Relaxed structures: Im-3m K(110) on I-42d CuGaTe2(110)

8 cells of K(110) on 3 of CuGaTe2(110), with [1-10] along [1-11]; the film is strained by −2.0% and −2.3% in the plane and +0.9% along its normal. The learned potential PET-MAD placed the film on the substrate, for up to three pairs of terminations. DFT then relaxed up to 6 Å on each side of the interface, with the rest of the substrate held and the rest of the film rigid, and the same atoms of each slab alone.

The interface (Cu33Ga33K32Te66), relaxed in r2SCAN+rVV10:
164
Lattice="7.338 0 0 0.0568 20.775 0 0 0 50.4" pbc="T T F"
Te 2.336 6.11 7.485
Te 7.247 13.035 7.485
Te 4.82 19.96 7.485
Te 7.25 2.702 7.768
Te 4.823 9.627 7.768
Te 2.396 16.552 7.768
Ga 6.858 0.208 8.429
Ga 4.431 7.133 8.429
Ga 2.004 14.058 8.429
Cu 2.103 3.822 8.459
Cu 7.014 10.747 8.459
Cu 4.587 17.672 8.459
Cu 1.431 6.836 9.78
Cu 6.342 13.761 9.78
Cu 3.915 20.686 9.78
Te 3.663 2.519 9.931
Te 1.236 9.444 9.931
Te 6.147 16.369 9.931
Ga 6.097 3.525 9.965
Te 6.238 6.148 10.023
Ga 3.67 10.45 9.965
Te 3.81 13.073 10.023
Ga 1.243 17.375 9.965
Te 1.383 19.998 10.023
Te 2.49 6.083 12.014
Te 0.063 13.008 12.014
Te 4.974 19.933 12.014
Cu 0 0.014 12.074
Te 7.304 2.576 12.129
Ga 2.456 3.441 12.078
Cu 4.911 6.939 12.074
Te 4.877 9.501 12.129
Ga 0.029 10.366 12.078
Cu 2.484 13.864 12.074
Te 2.45 16.426 12.129
Ga 4.94 17.291 12.078
Ga 3.669 0 14.202
Cu 6.125 3.462 14.202
Te 6.103 6.019 14.153
Ga 1.242 6.925 14.202
Cu 3.697 10.387 14.202
Te 3.676 12.944 14.153
Ga 6.153 13.85 14.202
Cu 1.27 17.312 14.202
Te 1.249 19.869 14.153
Te 3.704 2.637 14.251
Te 1.277 9.562 14.251
Te 6.188 16.487 14.251
Ga 0 0 16.324
Te 0.035 2.637 16.275
Cu 2.455 3.462 16.324
Ga 4.911 6.925 16.324
Te 4.946 9.562 16.275
Cu 0.028 10.387 16.324
Ga 2.484 13.85 16.324
Te 2.519 16.487 16.275
Cu 4.939 17.312 16.324
Te 2.434 6.019 16.373
Te 7.345 12.944 16.373
Te 4.918 19.869 16.373
Cu 3.669 0 18.447
Te 3.648 2.557 18.398
Ga 6.125 3.462 18.447
Cu 1.242 6.925 18.447
Te 1.221 9.482 18.398
Ga 3.697 10.387 18.447
Cu 6.153 13.85 18.447
Te 6.132 16.407 18.398
Ga 1.27 17.312 18.447
Te 6.16 6.099 18.496
Te 3.733 13.024 18.496
Te 1.306 19.949 18.496
Te 2.491 6.099 20.52
Te 0.064 13.024 20.52
Te 4.975 19.949 20.52
Cu 0 0 20.569
Te 7.317 2.557 20.618
Ga 2.455 3.462 20.569
Cu 4.911 6.925 20.569
Te 4.89 9.482 20.618
Ga 0.028 10.387 20.569
Cu 2.484 13.85 20.569
Te 2.463 16.407 20.618
Ga 4.939 17.312 20.569
Te 6.103 6.019 22.643
Te 3.676 12.944 22.643
Te 1.249 19.869 22.643
Ga 3.669 0 22.691
Te 3.704 2.637 22.74
Cu 6.125 3.462 22.691
Ga 1.242 6.925 22.691
Te 1.277 9.562 22.74
Cu 3.697 10.387 22.691
Ga 6.153 13.85 22.691
Te 6.188 16.487 22.74
Cu 1.27 17.312 22.691
Ga 7.305 0.045 24.762
Te 0.023 2.667 24.755
Cu 2.459 3.448 24.823
Ga 4.879 6.967 24.759
Te 4.953 9.593 24.758
Cu 0.037 10.397 24.806
Ga 2.451 13.899 24.753
Te 2.516 16.524 24.765
Cu 4.941 17.326 24.804
Te 2.433 6.004 24.881
Te 7.341 12.944 24.894
Te 4.906 19.876 24.903
Te 1.21 9.428 26.848
Te 3.555 2.546 26.939
Ga 5.982 3.455 26.871
Te 6.181 6.125 26.898
Ga 3.635 10.371 26.912
Te 3.743 13.048 26.9
Te 6.096 16.37 26.869
Ga 1.185 17.312 26.913
Te 1.306 19.978 26.922
Cu 3.839 0.001 27.127
Cu 1.426 6.873 27.108
Cu 6.331 13.82 27.123
Cu 6.593 0.266 28.21
Cu 1.77 14.106 28.236
Cu 4.278 7.147 28.306
Te 7.22 2.638 29.056
Te 4.894 9.524 29.104
Te 2.432 16.454 29.093
Te 2.374 5.885 29.321
Te 7.28 12.769 29.321
Te 4.837 19.73 29.337
Ga 0.412 9.974 29.364
Ga 5.273 16.934 29.385
Ga 2.659 3.159 29.531
K 3.856 13.078 30.229
K 6.406 5.925 30.277
K 1.545 20.528 30.255
K 4.98 1.671 31.371
K 2.652 8.429 31.401
K 0.166 15.397 31.387
K 6.468 10.87 32.106
K 3.879 17.92 32.056
K 3.754 4.948 35.056
K 0.19 2.319 35.208
K 3.871 15.04 35.25
K 0.216 17.989 35.311
K 7.336 7.489 35.374
K 3.667 10.134 35.555
K 3.864 20.603 35.594
K 0.18 12.812 35.691
K 3.777 2.333 39.146
K 0.115 4.93 39.146
K 3.792 7.527 39.146
K 0.13 10.123 39.146
K 3.806 12.72 39.146
K 0.144 15.317 39.146
K 3.82 17.914 39.146
K 0.158 20.511 39.146
K 0.11 2.332 42.923
K 3.786 4.928 42.923
K 0.124 7.525 42.923
K 3.8 10.122 42.923
K 0.138 12.719 42.923
K 3.814 15.316 42.923
K 0.152 17.913 42.923
K 3.828 20.51 42.923

The strained slab of Im-3m K(110) alone (K32), relaxed in r2SCAN+rVV10:
32
Lattice="7.338 0 0 0.0568 20.775 0 0 0 25.6" pbc="T T F"
K 4.092 2.315 7.178
K 0.422 4.913 7.168
K 4.1 7.516 7.153
K 0.448 10.114 7.168
K 4.116 12.703 7.174
K 0.451 15.294 7.166
K 4.132 17.892 7.181
K 0.476 20.493 7.158
K 0.09 2.327 10.931
K 3.768 4.929 10.932
K 0.106 7.532 10.933
K 3.785 10.115 10.928
K 0.131 12.713 10.944
K 3.805 15.306 10.947
K 0.134 17.915 10.934
K 3.81 20.503 10.951
K 3.775 2.33 14.67
K 0.113 4.927 14.67
K 3.789 7.523 14.67
K 0.128 10.12 14.67
K 3.804 12.717 14.67
K 0.142 15.314 14.67
K 3.818 17.911 14.67
K 0.156 20.508 14.67
K 0.108 2.328 18.447
K 3.784 4.925 18.447
K 0.122 7.522 18.447
K 3.798 10.119 18.447
K 0.136 12.716 18.447
K 3.812 15.313 18.447
K 0.15 17.91 18.447
K 3.826 20.506 18.447
